Relaxed structures from a DFT study of interstitial H at the Si core of the Frank partial of vacancy type in SiC (P63mc)

They can include metastable forms and reference structures, such as a clean host or a free molecule. Learned potentials proposed many of the starting structures, and made any amorphous part.

The defect in the dipole's cell (C360HSi360, charge -3), relaxed in r2SCAN:
721
Lattice="15.9459 -19.0004 0.0069 16.0182 19.0004 0.1043 0 0 12.3107" pbc="T T T"
Si 21.265 -10.883 0.049
C 15.939 -9.071 0.035
Si 14.181 -8.365 0.028
Si 19.476 -8.432 0.05
C 14.198 -6.486 0.048
C 21.255 -8.995 0.055
Si 24.8 -8.034 0.072
C 19.483 -6.546 0.065
C 24.802 -6.166 0.073
Si 15.984 -5.927 0.061
Si 21.239 -5.859 0.07
C 16.031 -4.058 0.088
C 21.253 -4 0.081
C 10.711 -3.709 0.062
Si 17.797 -3.434 0.087
Si 12.55 -3.336 0.091
Si 22.994 -3.305 0.077
C 17.868 -1.565 0.105
C 23.152 -1.423 0.08
Si 16.132 -0.933 0.124
Si 21.355 -0.894 0.095
C 16.107 0.931 0.138
C 21.249 0.921 0.117
Si 19.537 1.542 0.115
C 8.987 2.863 0.118
C 14.288 3.412 0.141
C 19.49 3.419 0.11
Si 10.729 3.745 0.145
Si 21.263 3.96 0.097
Si 16.03 4.056 0.122
C 10.688 5.605 0.111
Si 7.116 5.745 0.069
C 21.28 5.838 0.093
C 16.009 5.931 0.106
Si 12.457 6.377 0.111
Si 17.774 6.568 0.097
C 7.129 7.654 0.069
C 12.469 8.255 0.095
C 17.769 8.462 0.087
Si 10.661 8.686 0.089
Si 15.994 9.079 0.089
C 10.665 10.566 0.075
C 12.691 -1.511 0.164
Si 10.981 -0.87 0.218
Si 14.379 1.551 0.173
C 11.038 0.918 0.276
Si 9.217 1.019 0.387
Si 6.345 0.233 1.227
C 8.002 -3.322 1.41
Si 4.457 -2.304 1.435
C 4.495 -0.359 1.369
C 16.79 -16.752 1.497
C 18.622 -14.198 1.533
C 13.242 -14.033 1.527
Si 15.035 -13.488 1.533
C 9.735 -11.099 1.534
Si 13.289 -10.823 1.549
C 7.947 -8.392 1.513
Si 11.516 -8.149 1.547
C 6.168 -5.679 1.487
Si 7.972 -5.227 1.47
C 2.633 -2.904 1.464
Si 0.791 0.324 1.462
C 6.352 2.288 1.487
Si 2.664 2.877 1.488
Si 20.406 -13.518 1.556
C 15.047 -11.566 1.554
C 20.403 -11.586 1.581
Si 18.609 -10.996 1.569
C 18.6 -9.095 1.583
C 13.269 -8.928 1.562
C 23.927 -8.746 1.609
Si 16.832 -8.455 1.579
Si 22.12 -8.302 1.599
C 16.846 -6.565 1.598
C 22.119 -6.436 1.608
C 11.522 -6.266 1.56
Si 18.613 -5.933 1.605
Si 13.341 -5.831 1.589
Si 23.868 -5.702 1.612
C 18.646 -4.063 1.623
C 13.399 -3.982 1.626
C 23.843 -3.888 1.617
Si 15.184 -3.416 1.631
Si 20.4 -3.398 1.621
Si 9.818 -3.013 1.604
Si 25.488 -2.951 1.615
C 29.116 -2.933 1.608
C 20.485 -1.544 1.634
Si 24.222 -1.064 1.609
Si 18.73 -0.933 1.643
C 30.907 -0.306 1.593
C 25.332 0.448 1.568
Si 27.21 0.524 1.597
C 18.657 0.927 1.646
C 27.382 2.524 1.618
Si 29.193 3.025 1.616
Si 8.033 3.306 1.633
C 22.102 3.348 1.64
Si 23.89 3.781 1.618
Si 18.64 4.052 1.643
C 8.03 5.218 1.619
C 23.939 5.642 1.626
C 18.64 5.931 1.637
Si 25.76 5.995 1.629
Si 9.776 6.098 1.643
Si 15.126 6.537 1.644
Si 20.421 6.498 1.627
C 9.799 7.982 1.63
Si 7.983 8.376 1.61
C 15.124 8.424 1.631
C 20.419 8.386 1.622
Si 23.997 8.713 1.625
Si 13.33 8.946 1.631
Si 18.659 9.074 1.623
C 13.32 10.844 1.618
C 18.645 10.974 1.612
Si 11.511 11.308 1.613
Si 22.205 11.41 1.61
Si 16.861 11.635 1.613
C 11.498 13.221 1.607
C 16.845 13.554 1.602
Si 13.22 14.097 1.606
Si 18.642 14.175 1.591
Si 14.976 16.759 1.592
C 15.274 -1.552 1.665
Si 13.549 -0.914 1.699
C 13.558 0.928 1.726
Si 22.234 1.474 1.656
Si 16.939 1.562 1.669
C 11.675 3.322 1.694
C 16.887 3.441 1.661
Si 13.406 3.991 1.678
C 13.37 5.843 1.652
C 9.954 -1.181 1.787
Si 11.821 1.507 1.788
C 8.765 -0.073 2.034
C 7.288 -0.565 2.6
Si 7.183 -2.512 2.903
Si 3.572 0.301 2.94
C 14.051 -16.691 3.047
Si 15.88 -16.103 3.043
C 8.835 -5.954 3.027
Si 5.317 -4.948 3.019
C 5.351 -3.006 2.982
C 1.726 -0.324 2.986
C 3.591 2.236 3.017
Si 5.406 2.903 3.035
C 15.919 -14.171 3.067
Si 17.716 -13.559 3.076
Si 12.386 -13.302 3.069
C 17.72 -11.635 3.102
C 12.388 -11.382 3.084
Si 15.945 -10.969 3.097
Si 21.265 -10.883 3.127
Si 10.638 -10.576 3.076
C 15.939 -9.071 3.113
C 21.255 -8.995 3.133
C 10.603 -8.68 3.081
Si 14.181 -8.365 3.106
Si 19.476 -8.432 3.127
Si 24.8 -8.035 3.15
Si 8.849 -7.855 3.051
C 14.198 -6.486 3.126
C 19.483 -6.545 3.143
Si 15.984 -5.927 3.139
Si 21.239 -5.859 3.147
Si 10.662 -5.574 3.098
C 10.711 -3.709 3.14
Si 28.164 -2.319 3.148
C 28.081 -0.27 3.148
Si 29.968 0.352 3.139
Si 24.51 1.245 3.051
C 5.384 4.872 3.087
Si 7.116 5.745 3.147
C 7.128 7.654 3.146
Si 19.542 11.584 3.149
C 14.151 13.496 3.146
C 19.533 13.504 3.133
Si 15.933 14.192 3.14
C 15.91 16.117 3.129
Si 17.734 16.753 3.109
C 24.802 -6.168 3.151
Si 26.522 -5.251 3.152
C 16.031 -4.057 3.165
C 21.253 -3.998 3.159
Si 17.797 -3.433 3.165
Si 12.55 -3.336 3.169
Si 22.994 -3.303 3.155
C 26.493 -3.328 3.152
C 17.868 -1.562 3.184
C 12.691 -1.511 3.241
C 23.152 -1.413 3.16
Si 16.131 -0.932 3.203
Si 21.348 -0.901 3.173
C 16.107 0.932 3.218
C 21.201 0.922 3.163
Si 19.492 1.548 3.173
C 8.987 2.863 3.196
C 24.708 3.087 3.159
Si 26.547 3.314 3.16
C 14.287 3.412 3.219
C 19.48 3.424 3.184
Si 10.73 3.745 3.223
Si 21.248 3.981 3.162
Si 16.029 4.057 3.201
C 26.608 5.248 3.168
C 10.688 5.605 3.189
C 21.275 5.847 3.168
C 16.009 5.931 3.184
Si 23.081 6.311 3.165
Si 12.457 6.377 3.188
Si 17.774 6.568 3.175
C 23.079 8.195 3.164
C 12.469 8.255 3.173
C 17.769 8.462 3.165
Si 10.661 8.686 3.167
Si 21.325 8.946 3.16
Si 15.994 9.079 3.167
C 10.665 10.566 3.152
C 21.307 10.841 3.151
C 15.976 10.981 3.155
Si 14.177 11.558 3.154
Si 10.981 -0.87 3.296
Si 14.379 1.551 3.252
C 11.038 0.919 3.353
Si 9.218 1.019 3.465
Si 6.345 0.233 4.304
C 4.495 -0.36 4.446
Si 7.972 -5.227 4.547
C 8.002 -3.322 4.487
C 2.633 -2.904 4.542
Si 4.457 -2.304 4.513
Si 0.791 0.324 4.538
C 16.79 -16.752 4.574
C 18.622 -14.199 4.611
C 13.24 -14.035 4.604
Si 15.034 -13.489 4.61
Si 20.406 -13.518 4.634
C 15.046 -11.567 4.631
C 9.73 -11.105 4.612
Si 18.609 -10.996 4.647
Si 13.289 -10.824 4.626
C 13.269 -8.928 4.639
C 7.947 -8.392 4.59
Si 11.516 -8.149 4.625
C 11.522 -6.266 4.637
C 6.168 -5.679 4.564
C 6.352 2.287 4.565
Si 2.664 2.877 4.565
C 20.403 -11.586 4.658
C 18.6 -9.095 4.661
C 23.927 -8.747 4.686
Si 16.832 -8.454 4.657
Si 22.12 -8.302 4.676
C 16.846 -6.565 4.676
C 22.119 -6.437 4.685
Si 18.613 -5.933 4.683
Si 13.341 -5.831 4.666
Si 23.867 -5.703 4.689
C 18.646 -4.062 4.701
C 13.399 -3.982 4.704
C 23.843 -3.89 4.693
Si 15.184 -3.415 4.709
Si 20.4 -3.398 4.7
Si 9.818 -3.013 4.682
Si 25.492 -2.962 4.693
C 29.115 -2.933 4.686
C 15.275 -1.552 4.744
C 20.484 -1.543 4.712
Si 24.229 -1.082 4.697
Si 18.728 -0.93 4.723
C 30.907 -0.306 4.67
C 25.271 0.475 4.692
Si 27.177 0.534 4.689
C 18.663 0.933 4.736
H 23.315 1.055 4.714
Si 21.931 1.542 4.724
C 27.377 2.524 4.696
Si 29.19 3.023 4.694
Si 8.033 3.306 4.71
C 16.887 3.441 4.741
C 22.07 3.366 4.716
Si 23.88 3.755 4.704
Si 18.639 4.052 4.728
C 8.03 5.218 4.697
C 23.931 5.621 4.704
C 13.371 5.843 4.73
C 18.64 5.931 4.716
Si 25.753 5.988 4.708
Si 9.776 6.098 4.721
Si 15.127 6.537 4.722
Si 20.42 6.498 4.71
C 9.799 7.982 4.707
Si 7.983 8.376 4.688
C 15.124 8.424 4.708
C 20.419 8.385 4.701
Si 23.996 8.713 4.703
Si 13.33 8.945 4.709
Si 18.659 9.074 4.701
C 13.32 10.844 4.695
C 18.645 10.973 4.69
Si 11.511 11.308 4.691
Si 22.205 11.41 4.688
Si 16.861 11.634 4.691
C 11.497 13.22 4.685
C 16.845 13.554 4.679
Si 13.219 14.097 4.684
Si 18.642 14.175 4.669
Si 14.975 16.759 4.669
Si 13.549 -0.914 4.777
C 13.558 0.928 4.804
Si 16.939 1.562 4.753
C 11.675 3.322 4.772
Si 13.406 3.991 4.756
C 9.954 -1.181 4.865
Si 11.821 1.507 4.866
C 8.766 -0.073 5.112
C 7.288 -0.565 5.678
Si 7.183 -2.512 5.981
Si 3.572 0.301 6.017
C 14.051 -16.691 6.123
Si 15.88 -16.103 6.119
C 15.919 -14.171 6.144
Si 12.386 -13.301 6.146
Si 8.849 -7.855 6.128
C 8.835 -5.954 6.104
Si 5.317 -4.948 6.096
C 5.351 -3.006 6.059
C 1.726 -0.324 6.062
C 3.591 2.236 6.094
Si 5.406 2.903 6.113
Si 17.716 -13.559 6.153
C 17.72 -11.635 6.179
C 12.388 -11.381 6.162
Si 15.945 -10.969 6.174
Si 21.265 -10.883 6.205
Si 10.638 -10.576 6.153
C 15.939 -9.071 6.19
C 21.255 -8.995 6.211
C 10.603 -8.679 6.157
Si 14.181 -8.365 6.183
Si 19.476 -8.432 6.205
Si 24.8 -8.035 6.228
C 14.198 -6.486 6.203
C 19.483 -6.545 6.22
C 24.802 -6.167 6.228
Si 15.984 -5.927 6.217
Si 21.239 -5.859 6.225
Si 10.662 -5.574 6.175
Si 26.522 -5.251 6.232
C 16.031 -4.057 6.243
C 21.253 -3.998 6.236
C 10.711 -3.709 6.217
Si 17.797 -3.433 6.243
Si 12.55 -3.336 6.246
Si 22.994 -3.303 6.234
C 26.493 -3.328 6.231
Si 28.164 -2.319 6.225
C 23.153 -1.413 6.236
C 28.082 -0.27 6.223
Si 29.969 0.352 6.213
C 24.71 3.087 6.244
Si 26.548 3.315 6.238
C 5.384 4.872 6.165
C 26.608 5.248 6.246
Si 7.116 5.745 6.224
Si 23.081 6.312 6.245
C 7.128 7.654 6.224
C 23.079 8.195 6.24
C 17.769 8.462 6.243
Si 10.661 8.686 6.244
Si 21.325 8.947 6.239
Si 15.994 9.079 6.245
C 10.665 10.566 6.23
C 21.307 10.841 6.229
C 15.976 10.981 6.232
Si 14.177 11.558 6.232
Si 19.542 11.584 6.227
C 14.151 13.496 6.223
C 19.533 13.504 6.21
Si 15.933 14.192 6.217
C 15.91 16.117 6.206
Si 17.734 16.753 6.186
C 17.868 -1.562 6.263
C 12.691 -1.511 6.319
Si 16.131 -0.932 6.282
Si 21.35 -0.901 6.25
C 16.107 0.932 6.3
C 21.205 0.922 6.287
Si 24.517 1.243 6.336
Si 19.495 1.548 6.292
Si 14.379 1.551 6.332
C 8.987 2.863 6.274
C 14.288 3.412 6.298
C 19.481 3.423 6.27
Si 10.73 3.745 6.301
Si 21.249 3.981 6.273
Si 16.029 4.057 6.281
C 10.688 5.605 6.267
C 21.276 5.847 6.252
C 16.009 5.931 6.263
Si 12.457 6.377 6.266
Si 17.774 6.568 6.256
C 12.469 8.255 6.251
Si 10.981 -0.87 6.374
C 11.038 0.919 6.431
Si 9.218 1.019 6.543
Si 6.345 0.233 7.382
C 4.495 -0.359 7.523
C 6.168 -5.679 7.642
Si 7.972 -5.227 7.625
C 8.002 -3.322 7.565
C 2.633 -2.904 7.619
Si 4.457 -2.304 7.59
Si 0.791 0.324 7.615
C 6.352 2.288 7.642
Si 2.664 2.877 7.642
C 16.79 -16.752 7.652
C 18.622 -14.198 7.688
C 13.242 -14.033 7.682
Si 15.036 -13.488 7.687
Si 20.406 -13.518 7.711
C 15.047 -11.566 7.709
C 20.403 -11.586 7.736
C 9.735 -11.099 7.69
Si 18.609 -10.996 7.724
Si 13.289 -10.822 7.704
C 18.6 -9.095 7.738
C 13.269 -8.927 7.716
Si 16.832 -8.454 7.734
C 7.947 -8.392 7.668
Si 11.516 -8.149 7.702
C 11.522 -6.266 7.714
Si 13.341 -5.831 7.744
C 30.907 -0.306 7.747
Si 18.642 14.175 7.746
Si 14.976 16.759 7.746
C 23.927 -8.746 7.764
Si 22.12 -8.302 7.754
C 16.846 -6.565 7.753
C 22.119 -6.436 7.763
Si 18.613 -5.933 7.761
Si 23.868 -5.702 7.767
C 18.646 -4.062 7.778
C 13.399 -3.982 7.781
C 23.844 -3.888 7.77
Si 15.184 -3.416 7.787
Si 20.401 -3.398 7.778
Si 9.818 -3.013 7.759
Si 25.488 -2.95 7.771
C 29.116 -2.933 7.763
C 15.275 -1.552 7.822
C 20.486 -1.544 7.79
Si 24.222 -1.062 7.784
Si 18.731 -0.933 7.804
C 25.339 0.447 7.818
Si 27.214 0.524 7.78
C 18.66 0.927 7.824
Si 22.242 1.471 7.798
Si 16.94 1.562 7.836
C 27.383 2.525 7.774
Si 29.193 3.025 7.771
Si 8.033 3.306 7.788
C 11.675 3.322 7.85
C 22.104 3.347 7.793
C 16.887 3.44 7.821
Si 23.891 3.782 7.79
Si 13.406 3.991 7.834
Si 18.641 4.052 7.811
C 8.03 5.218 7.774
C 23.94 5.642 7.783
C 13.37 5.843 7.808
C 18.64 5.931 7.796
Si 25.76 5.995 7.788
Si 9.776 6.098 7.799
Si 15.126 6.537 7.801
Si 20.421 6.498 7.792
C 9.799 7.982 7.785
Si 7.983 8.376 7.765
C 15.124 8.424 7.786
C 20.419 8.386 7.78
Si 23.997 8.713 7.78
Si 13.33 8.946 7.786
Si 18.659 9.074 7.78
C 13.32 10.844 7.773
C 18.645 10.974 7.768
Si 11.511 11.308 7.769
Si 22.205 11.41 7.766
Si 16.861 11.635 7.769
C 11.498 13.221 7.764
C 16.845 13.555 7.757
Si 13.22 14.098 7.761
C 9.954 -1.181 7.942
Si 13.549 -0.914 7.855
C 13.558 0.928 7.883
Si 11.821 1.507 7.944
C 8.765 -0.074 8.189
C 7.288 -0.565 8.755
C 5.351 -3.006 9.137
Si 7.183 -2.512 9.058
C 1.726 -0.324 9.14
Si 3.572 0.301 9.094
C 14.054 -16.69 9.201
Si 15.881 -16.102 9.197
C 15.92 -14.17 9.222
Si 17.717 -13.558 9.231
Si 12.389 -13.298 9.224
C 12.391 -11.378 9.24
Si 10.641 -10.573 9.231
C 10.604 -8.678 9.236
Si 8.849 -7.854 9.206
C 8.835 -5.953 9.182
Si 5.317 -4.948 9.174
C 3.591 2.236 9.172
Si 5.406 2.903 9.191
C 5.384 4.872 9.243
C 17.72 -11.635 9.257
Si 15.946 -10.968 9.252
Si 21.265 -10.883 9.282
C 15.939 -9.071 9.268
C 21.255 -8.995 9.288
Si 14.181 -8.365 9.261
Si 19.476 -8.432 9.283
Si 24.8 -8.034 9.305
C 14.198 -6.486 9.281
C 19.483 -6.546 9.298
C 24.803 -6.166 9.305
Si 15.984 -5.927 9.294
Si 21.239 -5.859 9.303
Si 10.662 -5.574 9.253
Si 26.522 -5.247 9.309
C 16.031 -4.058 9.321
C 21.253 -4 9.314
C 10.711 -3.709 9.295
Si 17.797 -3.434 9.321
Si 12.55 -3.336 9.324
Si 22.994 -3.305 9.312
C 26.494 -3.324 9.308
Si 28.167 -2.319 9.304
C 17.868 -1.565 9.342
C 23.152 -1.423 9.316
Si 21.355 -0.894 9.329
C 28.103 -0.272 9.306
Si 29.976 0.352 9.295
C 21.25 0.921 9.336
Si 24.451 1.257 9.33
C 24.724 3.103 9.32
Si 26.551 3.318 9.317
C 19.491 3.419 9.343
Si 21.264 3.959 9.336
C 26.615 5.254 9.323
C 10.688 5.605 9.344
Si 7.116 5.745 9.302
C 21.28 5.837 9.327
C 16.009 5.931 9.341
Si 23.082 6.315 9.323
Si 12.457 6.377 9.344
Si 17.774 6.568 9.334
C 7.129 7.654 9.302
C 23.079 8.198 9.319
C 12.469 8.255 9.328
C 17.769 8.462 9.321
Si 10.661 8.686 9.322
Si 21.326 8.948 9.317
Si 15.994 9.079 9.322
C 10.665 10.566 9.308
C 21.307 10.842 9.307
C 15.976 10.982 9.31
Si 14.177 11.558 9.31
Si 19.542 11.585 9.304
C 14.151 13.496 9.301
C 19.533 13.504 9.288
Si 15.933 14.192 9.295
C 15.91 16.117 9.283
Si 17.735 16.753 9.263
C 12.691 -1.511 9.397
Si 16.132 -0.933 9.36
C 16.107 0.931 9.379
Si 19.538 1.542 9.351
Si 14.38 1.551 9.41
C 8.987 2.863 9.351
C 14.288 3.411 9.376
Si 10.729 3.745 9.378
Si 16.03 4.056 9.359
Si 10.981 -0.87 9.451
C 11.038 0.918 9.508
Si 9.217 1.019 9.62
Si 6.345 0.233 10.46
C 8.002 -3.322 10.643
C 4.494 -0.359 10.601
C 16.791 -16.752 10.73
C 7.948 -8.391 10.746
C 6.168 -5.678 10.72
Si 7.972 -5.227 10.703
C 2.633 -2.904 10.697
Si 4.457 -2.304 10.668
Si 0.794 0.324 10.694
C 6.352 2.288 10.72
Si 2.665 2.877 10.72
C 18.622 -14.198 10.766
C 13.243 -14.033 10.76
Si 15.036 -13.488 10.765
Si 20.406 -13.518 10.789
C 15.048 -11.566 10.787
C 20.403 -11.586 10.813
C 9.736 -11.098 10.767
Si 18.609 -10.996 10.802
Si 13.291 -10.821 10.782
C 18.6 -9.095 10.816
C 13.27 -8.927 10.794
C 23.927 -8.746 10.842
Si 16.832 -8.455 10.812
Si 22.121 -8.302 10.832
Si 11.516 -8.148 10.78
C 16.846 -6.566 10.831
C 22.12 -6.437 10.841
C 11.522 -6.265 10.792
Si 18.613 -5.933 10.838
Si 13.341 -5.831 10.822
Si 23.869 -5.702 10.845
C 23.845 -3.889 10.849
Si 9.818 -3.013 10.837
Si 25.488 -2.947 10.848
C 29.118 -2.934 10.841
C 30.913 -0.306 10.826
C 25.311 0.461 10.846
Si 27.199 0.526 10.843
Si 29.194 3.024 10.849
Si 7.983 8.377 10.843
C 18.645 10.973 10.846
Si 11.511 11.309 10.846
Si 22.205 11.411 10.844
Si 16.862 11.634 10.846
C 11.497 13.222 10.841
C 16.846 13.554 10.835
Si 13.22 14.097 10.839
Si 18.642 14.175 10.824
Si 14.978 16.759 10.824
C 18.647 -4.063 10.856
C 13.399 -3.982 10.859
Si 15.184 -3.416 10.864
Si 20.401 -3.397 10.855
C 15.274 -1.553 10.899
C 20.488 -1.543 10.867
Si 24.22 -1.058 10.852
Si 13.549 -0.915 10.932
Si 18.735 -0.931 10.878
C 18.677 0.929 10.891
Si 22.227 1.467 10.883
Si 16.952 1.561 10.908
C 27.384 2.524 10.851
Si 8.033 3.306 10.866
C 11.675 3.322 10.927
C 22.106 3.345 10.872
C 16.891 3.44 10.896
Si 23.894 3.779 10.859
Si 13.406 3.991 10.911
Si 18.647 4.048 10.883
C 8.03 5.218 10.852
C 23.94 5.643 10.86
C 13.37 5.843 10.885
C 18.642 5.929 10.871
Si 25.761 5.995 10.864
Si 9.776 6.098 10.876
Si 15.126 6.538 10.878
Si 20.424 6.493 10.865
C 9.799 7.982 10.863
C 15.123 8.424 10.864
C 20.42 8.383 10.856
Si 23.997 8.714 10.858
Si 13.33 8.946 10.864
Si 18.66 9.073 10.857
C 13.32 10.844 10.851
C 9.954 -1.181 11.02
C 13.556 0.927 10.959
Si 11.82 1.507 11.021
C 8.765 -0.074 11.267
C 7.288 -0.565 11.833
Si 7.183 -2.512 12.136
C 5.351 -3.006 12.215
C 1.727 -0.324 12.219
Si 3.572 0.301 12.173
C 3.591 2.236 12.25
C 14.053 -16.69 12.279
Si 15.88 -16.102 12.275
C 15.92 -14.17 12.3
Si 17.717 -13.558 12.309
Si 12.389 -13.298 12.302
C 17.72 -11.635 12.335
C 12.391 -11.379 12.317
Si 15.945 -10.968 12.33
Si 10.641 -10.573 12.308
C 10.604 -8.678 12.314
Si 8.849 -7.854 12.284
C 8.835 -5.953 12.26
Si 10.662 -5.574 12.331
Si 5.317 -4.948 12.252
Si 5.406 2.903 12.269
C 5.384 4.872 12.32
Si 17.735 16.753 12.342
Si 26.522 -5.247 12.386
C 26.493 -3.324 12.386
Si 28.167 -2.319 12.38
C 28.101 -0.272 12.375
Si 29.975 0.352 12.369
Si 24.45 1.257 12.358
C 24.723 3.102 12.393
Si 26.55 3.317 12.392
C 26.614 5.254 12.401
Si 23.082 6.315 12.397
C 23.079 8.198 12.397
Si 21.326 8.948 12.393
C 21.307 10.842 12.384
C 15.976 10.982 12.388
Si 14.177 11.558 12.387
Si 19.542 11.585 12.382
C 14.151 13.496 12.379
C 19.533 13.504 12.366
Si 15.933 14.192 12.373
C 15.91 16.117 12.362
